Relaxed structures from a DFT study of Te on Si's site next to interstitial Cl in Si (Fd-3m)

They can include metastable forms, forms that only their symmetry keeps from distorting, and reference structures, such as a clean host or a free molecule. Many lattices were held, and may come from another functional. Learned potentials proposed many of the starting structures, and made any amorphous part.

A supercell with the defect (1 Cl, 63 Si and 1 Te atoms, charge +1), relaxed in r2SCAN:
65
Lattice="10.8884 0 0 0 0 10.8885 0 -10.8885 0" pbc="T T T"
Cl 4.859 -10.38 0.118
Si 0.71 -10.226 0.68
Si 3.379 -7.478 0.666
Si 8.989 -7.389 0.684
Si 0.662 -4.776 0.708
Si 6.141 -4.787 0.695
Si 3.299 -2.216 0.657
Si 8.875 -2.08 0.661
Te 6.954 -9.416 1.509
Si 2.038 -6.126 2.038
Si 4.763 -3.439 2.025
Si 2.078 -0.708 2.003
Si 10.271 -8.855 2.051
Si 7.53 -6.099 2.058
Si 10.224 -3.401 2.058
Si 7.67 -0.861 2.237
Si 4.633 -8.554 2.322
Si 3.407 -10.234 3.416
Si 0.708 -7.491 3.422
Si 3.406 -4.783 3.406
Si 8.864 -4.748 3.431
Si 6.079 -2.085 3.432
Si 0.722 -2.049 3.396
Si 8.964 -10.236 3.493
Si 6.165 -7.318 3.582
Si 2.048 -3.432 4.747
Si 2.052 -8.861 4.772
Si 7.523 -8.845 4.796
Si 10.216 -6.137 4.776
Si 7.479 -3.414 4.788
Si 4.766 -0.685 4.783
Si 10.268 -0.73 4.792
Si 4.741 -6.045 4.869
Si 0.631 -10.187 6.098
Si 6.14 -10.212 6.121
Si 3.408 -7.515 6.146
Si 0.687 -4.78 6.129
Si 3.381 -2.063 6.108
Si 8.851 -2.055 6.129
Si 8.85 -7.481 6.16
Si 6.12 -4.735 6.186
Si 1.902 -0.734 7.363
Si 4.756 -8.905 7.489
Si 10.217 -8.832 7.502
Si 2.048 -6.151 7.48
Si 7.471 -6.134 7.506
Si 4.742 -3.403 7.498
Si 10.185 -3.434 7.48
Si 7.498 -0.676 7.473
Si 3.234 -10.296 8.652
Si 8.876 -10.24 8.844
Si 6.086 -7.504 8.846
Si 3.393 -4.798 8.849
Si 0.646 -2.082 8.839
Si 6.18 -2.099 8.804
Si 0.705 -7.498 8.865
Si 8.847 -4.787 8.858
Si 4.361 -1.11 9.803
Si 7.696 -8.656 10.077
Si 2.062 -8.898 10.179
Si 4.769 -6.129 10.223
Si 10.277 -6.08 10.192
Si 1.963 -3.501 10.186
Si 7.493 -3.433 10.22
Si 10.229 -0.692 10.218

A supercell with the defect (1 Cl, 215 Si and 1 Te atoms, charge +1), relaxed in PBEsol:
217
Lattice="16.3327 0 0 0 0 16.3327 0 -16.3327 0" pbc="T T T"
Si 3.164 -2.281 0.603
Cl 5.103 -0.223 0.638
Si 0.666 -15.669 0.679
Si 11.594 -15.642 0.69
Si 3.402 -12.916 0.659
Si 14.3 -12.929 0.68
Si 9 -12.779 0.665
Si 0.681 -10.207 0.685
Si 6.137 -10.186 0.691
Si 11.619 -10.159 0.696
Si 3.397 -7.49 0.682
Si 8.85 -7.48 0.68
Si 14.269 -7.51 0.688
Si 0.57 -4.874 0.699
Si 6.112 -4.782 0.681
Si 11.572 -4.766 0.684
Si 8.867 -2.048 0.659
Si 14.288 -2.049 0.681
Te 7.005 -14.777 1.479
Si 15.655 -14.294 2.042
Si 2.043 -11.569 2.046
Si 12.954 -11.556 2.043
Si 4.762 -8.84 2.048
Si 10.223 -8.824 2.043
Si 15.656 -8.846 2.043
Si 2.033 -6.136 2.043
Si 7.486 -6.126 2.044
Si 12.933 -6.124 2.043
Si 4.727 -3.408 1.989
Si 10.213 -3.405 2.047
Si 15.64 -3.413 2.044
Si 2.035 -0.72 1.993
Si 12.94 -0.685 2.048
Si 10.255 -14.266 2.051
Si 7.514 -11.524 2.051
Si 4.644 -14.037 2.296
Si 7.733 -0.803 2.285
Si 3.386 -15.688 3.401
Si 14.298 -15.655 3.407
Si 0.685 -12.936 3.403
Si 11.604 -12.913 3.417
Si 3.398 -10.196 3.41
Si 8.866 -10.174 3.418
Si 14.305 -10.203 3.411
Si 0.677 -7.488 3.41
Si 6.123 -7.481 3.408
Si 11.575 -7.473 3.411
Si 3.396 -4.761 3.394
Si 8.842 -4.761 3.402
Si 14.289 -4.77 3.411
Si 6.085 -2.055 3.396
Si 0.681 -2.048 3.396
Si 11.584 -2.048 3.411
Si 9.022 -15.638 3.563
Si 6.145 -12.752 3.57
Si 2.042 -14.3 4.762
Si 7.514 -14.267 4.801
Si 12.952 -14.289 4.775
Si 10.219 -11.56 4.766
Si 15.663 -11.569 4.766
Si 2.035 -8.844 4.767
Si 7.49 -8.826 4.776
Si 12.935 -8.844 4.764
Si 4.76 -6.118 4.76
Si 10.209 -6.115 4.767
Si 15.653 -6.126 4.766
Si 2.041 -3.403 4.76
Si 7.476 -3.401 4.757
Si 12.935 -3.412 4.769
Si 4.771 -0.671 4.776
Si 15.658 -0.684 4.763
Si 4.739 -11.453 4.88
Si 10.322 -0.708 4.877
Si 0.679 -15.655 6.128
Si 6.136 -15.641 6.132
Si 3.399 -12.932 6.132
Si 14.304 -12.925 6.131
Si 0.685 -10.211 6.13
Si 11.575 -10.202 6.129
Si 3.4 -7.482 6.122
Si 8.852 -7.473 6.132
Si 14.292 -7.486 6.128
Si 0.68 -4.765 6.123
Si 6.122 -4.763 6.126
Si 11.567 -4.761 6.131
Si 3.401 -2.042 6.123
Si 8.844 -2.046 6.13
Si 14.295 -2.045 6.124
Si 11.636 -15.637 6.19
Si 8.869 -12.91 6.155
Si 6.141 -10.139 6.194
Si 4.766 -14.287 7.487
Si 10.227 -14.283 7.505
Si 15.659 -14.29 7.488
Si 2.04 -11.575 7.49
Si 7.495 -11.552 7.505
Si 12.936 -11.566 7.486
Si 4.756 -8.81 7.519
Si 10.212 -8.841 7.487
Si 15.654 -8.849 7.485
Si 2.038 -6.128 7.481
Si 7.486 -6.117 7.488
Si 12.93 -6.125 7.485
Si 4.763 -3.401 7.483
Si 10.2 -3.406 7.49
Si 15.651 -3.408 7.481
Si 2.042 -0.681 7.484
Si 7.491 -0.679 7.487
Si 12.963 -0.688 7.517
Si 3.402 -15.652 8.843
Si 8.853 -15.651 8.846
Si 6.127 -12.925 8.846
Si 3.403 -10.214 8.846
Si 14.294 -10.208 8.849
Si 0.68 -7.49 8.846
Si 11.57 -7.484 8.849
Si 3.4 -4.769 8.837
Si 14.288 -4.765 8.846
Si 0.676 -2.045 8.838
Si 6.125 -2.042 8.843
Si 11.562 -2.041 8.845
Si 14.302 -15.649 8.852
Si 0.682 -12.932 8.851
Si 11.581 -12.921 8.859
Si 8.856 -10.196 8.859
Si 6.125 -7.469 8.856
Si 8.844 -4.762 8.851
Si 2.042 -14.295 10.207
Si 7.492 -14.286 10.199
Si 12.943 -14.288 10.208
Si 4.767 -11.57 10.209
Si 10.216 -11.56 10.214
Si 15.656 -11.572 10.206
Si 2.037 -8.862 10.201
Si 7.488 -8.833 10.207
Si 12.932 -8.846 10.206
Si 4.753 -6.135 10.197
Si 10.205 -6.121 10.205
Si 15.648 -6.13 10.203
Si 2.03 -3.416 10.19
Si 7.481 -3.401 10.208
Si 12.915 -3.409 10.199
Si 4.759 -0.686 10.199
Si 10.207 -0.678 10.209
Si 15.635 -0.691 10.19
Si 0.637 -15.653 11.529
Si 6.126 -15.653 11.547
Si 6.121 -4.797 11.538
Si 3.387 -2.055 11.543
Si 11.578 -15.65 11.559
Si 3.403 -12.933 11.57
Si 8.849 -12.928 11.563
Si 14.302 -12.93 11.568
Si 0.681 -10.218 11.57
Si 6.126 -10.199 11.559
Si 11.574 -10.203 11.574
Si 3.397 -7.505 11.555
Si 8.845 -7.474 11.567
Si 14.289 -7.49 11.57
Si 0.673 -4.772 11.563
Si 11.56 -4.764 11.569
Si 8.845 -2.041 11.57
Si 14.27 -2.047 11.552
Si 4.763 -14.313 12.914
Si 10.223 -14.282 12.915
Si 15.657 -14.292 12.932
Si 2.046 -11.576 12.934
Si 7.494 -11.556 12.914
Si 12.944 -11.569 12.919
Si 15.65 -8.858 12.925
Si 4.765 -8.848 12.925
Si 10.206 -8.833 12.919
Si 2.027 -6.156 12.909
Si 7.484 -6.119 12.932
Si 12.919 -6.13 12.923
Si 4.732 -3.469 12.868
Si 10.203 -3.399 12.933
Si 15.617 -3.419 12.905
Si 1.959 -0.714 12.853
Si 7.468 -0.679 12.916
Si 12.93 -0.679 12.925
Si 3.299 -15.668 14.174
Si 6.123 -2.135 14.192
Si 8.881 -15.683 14.259
Si 14.291 -15.654 14.286
Si 0.696 -12.942 14.299
Si 6.091 -12.899 14.258
Si 11.589 -12.924 14.282
Si 3.402 -10.205 14.288
Si 8.852 -10.19 14.281
Si 14.297 -10.216 14.293
Si 0.67 -7.503 14.29
Si 6.123 -7.486 14.286
Si 11.563 -7.484 14.293
Si 3.376 -4.806 14.272
Si 8.84 -4.753 14.298
Si 14.273 -4.777 14.287
Si 0.634 -2.071 14.268
Si 11.573 -2.043 14.288
Si 4.312 -1.132 15.248
Si 7.716 -14.059 15.466
Si 12.942 -14.286 15.647
Si 10.316 -11.461 15.613
Si 7.492 -8.836 15.647
Si 12.942 -8.838 15.642
Si 15.59 -6.187 15.639
Si 4.754 -6.136 15.645
Si 1.85 -3.593 15.593
Si 15.642 -0.692 15.644
Si 2.047 -14.328 15.658
Si 15.664 -11.574 15.652
Si 4.775 -11.542 15.661
Si 2.04 -8.851 15.653
Si 10.206 -6.116 15.653
Si 7.459 -3.405 15.662
Si 12.928 -3.406 15.652
Si 10.237 -0.67 15.661

A supercell with the defect (1 Cl, 215 Si and 1 Te atoms, charge +1), relaxed in RPBE:
217
Lattice="16.3327 0 0 0 0 16.3327 0 -16.3327 0" pbc="T T T"
Si 3.167 -2.28 0.604
Cl 5.127 -0.212 0.6
Si 0.665 -15.669 0.677
Si 11.594 -15.642 0.69
Si 3.4 -12.916 0.66
Si 14.3 -12.929 0.681
Si 9.005 -12.775 0.666
Si 0.68 -10.207 0.684
Si 6.137 -10.185 0.69
Si 11.62 -10.158 0.696
Si 3.397 -7.49 0.682
Si 8.849 -7.479 0.681
Si 14.27 -7.509 0.689
Si 0.572 -4.872 0.696
Si 6.111 -4.781 0.678
Si 11.572 -4.766 0.684
Si 8.865 -2.047 0.66
Si 14.288 -2.049 0.681
Te 7.011 -14.771 1.486
Si 15.655 -14.294 2.042
Si 2.042 -11.568 2.046
Si 12.955 -11.555 2.044
Si 4.762 -8.84 2.048
Si 10.224 -8.823 2.044
Si 15.656 -8.846 2.043
Si 2.032 -6.136 2.042
Si 7.485 -6.125 2.042
Si 12.934 -6.124 2.043
Si 4.728 -3.41 1.991
Si 10.213 -3.405 2.046
Si 15.641 -3.413 2.043
Si 2.034 -0.719 1.994
Si 12.939 -0.684 2.048
Si 10.261 -14.262 2.053
Si 7.517 -11.518 2.053
Si 4.644 -14.035 2.298
Si 7.737 -0.803 2.289
Si 3.385 -15.687 3.403
Si 14.298 -15.655 3.407
Si 0.684 -12.936 3.403
Si 11.608 -12.909 3.421
Si 3.397 -10.195 3.411
Si 8.869 -10.17 3.421
Si 14.305 -10.202 3.411
Si 0.677 -7.488 3.41
Si 6.123 -7.48 3.407
Si 11.575 -7.472 3.412
Si 3.396 -4.762 3.395
Si 8.842 -4.761 3.402
Si 14.29 -4.769 3.411
Si 6.088 -2.055 3.399
Si 0.681 -2.048 3.396
Si 11.584 -2.048 3.411
Si 9.026 -15.636 3.566
Si 6.145 -12.749 3.571
Si 2.04 -14.299 4.764
Si 7.515 -14.264 4.805
Si 12.953 -14.288 4.777
Si 10.22 -11.558 4.77
Si 15.663 -11.569 4.766
Si 2.034 -8.843 4.768
Si 7.49 -8.824 4.777
Si 12.935 -8.843 4.765
Si 4.76 -6.119 4.761
Si 10.209 -6.115 4.767
Si 15.653 -6.126 4.765
Si 2.042 -3.402 4.76
Si 7.477 -3.403 4.759
Si 12.935 -3.411 4.768
Si 4.772 -0.671 4.775
Si 15.658 -0.685 4.763
Si 4.737 -11.453 4.88
Si 10.322 -0.709 4.877
Si 0.678 -15.655 6.129
Si 6.136 -15.641 6.132
Si 3.398 -12.931 6.134
Si 14.305 -12.924 6.133
Si 0.684 -10.211 6.13
Si 11.577 -10.201 6.131
Si 3.4 -7.482 6.123
Si 8.853 -7.472 6.133
Si 14.293 -7.485 6.128
Si 0.68 -4.765 6.122
Si 6.122 -4.764 6.127
Si 11.567 -4.761 6.13
Si 3.402 -2.042 6.122
Si 8.845 -2.047 6.132
Si 14.294 -2.045 6.125
Si 11.635 -15.637 6.19
Si 8.871 -12.907 6.159
Si 6.14 -10.14 6.192
Si 4.766 -14.287 7.488
Si 10.227 -14.284 7.507
Si 15.658 -14.291 7.49
Si 2.039 -11.574 7.491
Si 7.493 -11.55 7.507
Si 12.936 -11.565 7.488
Si 4.756 -8.812 7.519
Si 10.212 -8.841 7.488
Si 15.653 -8.849 7.485
Si 2.037 -6.128 7.48
Si 7.486 -6.117 7.489
Si 12.929 -6.125 7.485
Si 4.763 -3.401 7.483
Si 10.202 -3.406 7.491
Si 15.65 -3.408 7.481
Si 2.042 -0.682 7.484
Si 7.491 -0.679 7.487
Si 12.963 -0.689 7.517
Si 3.402 -15.652 8.843
Si 8.852 -15.651 8.847
Si 6.126 -12.925 8.847
Si 3.403 -10.214 8.847
Si 14.294 -10.207 8.85
Si 0.68 -7.491 8.846
Si 11.57 -7.483 8.85
Si 3.399 -4.77 8.836
Si 14.287 -4.766 8.846
Si 0.674 -2.046 8.837
Si 6.125 -2.042 8.843
Si 11.562 -2.042 8.846
Si 14.3 -15.649 8.852
Si 0.682 -12.932 8.851
Si 11.581 -12.921 8.86
Si 8.856 -10.196 8.86
Si 6.127 -7.473 8.855
Si 8.844 -4.762 8.852
Si 2.042 -14.295 10.206
Si 7.491 -14.287 10.2
Si 12.942 -14.288 10.209
Si 4.766 -11.57 10.21
Si 10.216 -11.561 10.215
Si 15.656 -11.572 10.206
Si 2.036 -8.862 10.201
Si 7.488 -8.834 10.209
Si 12.931 -8.846 10.206
Si 4.753 -6.138 10.194
Si 10.205 -6.121 10.206
Si 15.646 -6.131 10.202
Si 2.028 -3.417 10.188
Si 7.481 -3.401 10.207
Si 12.915 -3.409 10.2
Si 4.758 -0.686 10.199
Si 10.207 -0.678 10.21
Si 15.633 -0.692 10.189
Si 0.635 -15.653 11.525
Si 6.125 -15.653 11.548
Si 6.123 -4.801 11.534
Si 3.386 -2.058 11.54
Si 11.578 -15.651 11.56
Si 3.403 -12.934 11.571
Si 8.849 -12.929 11.565
Si 14.302 -12.931 11.569
Si 0.681 -10.218 11.57
Si 6.126 -10.2 11.56
Si 11.574 -10.203 11.574
Si 3.398 -7.506 11.554
Si 8.846 -7.475 11.568
Si 14.288 -7.49 11.57
Si 0.672 -4.773 11.561
Si 11.559 -4.764 11.57
Si 8.844 -2.041 11.571
Si 14.27 -2.048 11.553
Si 1.954 -0.717 12.847
Si 4.762 -14.315 12.916
Si 10.222 -14.284 12.916
Si 15.657 -14.293 12.931
Si 2.046 -11.576 12.934
Si 7.492 -11.557 12.916
Si 12.944 -11.569 12.92
Si 15.649 -8.86 12.924
Si 4.765 -8.848 12.926
Si 10.207 -8.834 12.919
Si 2.024 -6.159 12.906
Si 7.484 -6.12 12.932
Si 12.917 -6.13 12.923
Si 4.73 -3.477 12.86
Si 10.202 -3.399 12.934
Si 15.616 -3.422 12.905
Si 7.466 -0.68 12.917
Si 12.929 -0.68 12.925
Si 3.293 -15.672 14.168
Si 6.117 -2.142 14.184
Si 8.878 -15.683 14.261
Si 14.291 -15.654 14.285
Si 0.695 -12.942 14.299
Si 6.091 -12.902 14.261
Si 11.589 -12.925 14.281
Si 3.402 -10.206 14.289
Si 8.851 -10.189 14.281
Si 14.296 -10.216 14.293
Si 0.669 -7.505 14.288
Si 6.123 -7.486 14.286
Si 11.563 -7.484 14.293
Si 3.374 -4.81 14.269
Si 8.839 -4.752 14.298
Si 14.271 -4.778 14.287
Si 0.632 -2.072 14.266
Si 11.572 -2.043 14.289
Si 4.307 -1.138 15.238
Si 7.719 -14.058 15.47
Si 12.942 -14.286 15.648
Si 10.317 -11.46 15.612
Si 7.492 -8.836 15.648
Si 12.942 -8.837 15.643
Si 15.592 -6.186 15.638
Si 4.753 -6.136 15.644
Si 1.853 -3.59 15.591
Si 15.641 -0.692 15.643
Si 2.047 -14.328 15.656
Si 15.663 -11.574 15.653
Si 4.775 -11.544 15.663
Si 2.04 -8.851 15.653
Si 10.206 -6.117 15.653
Si 7.457 -3.403 15.659
Si 12.927 -3.406 15.652
Si 10.234 -0.669 15.662
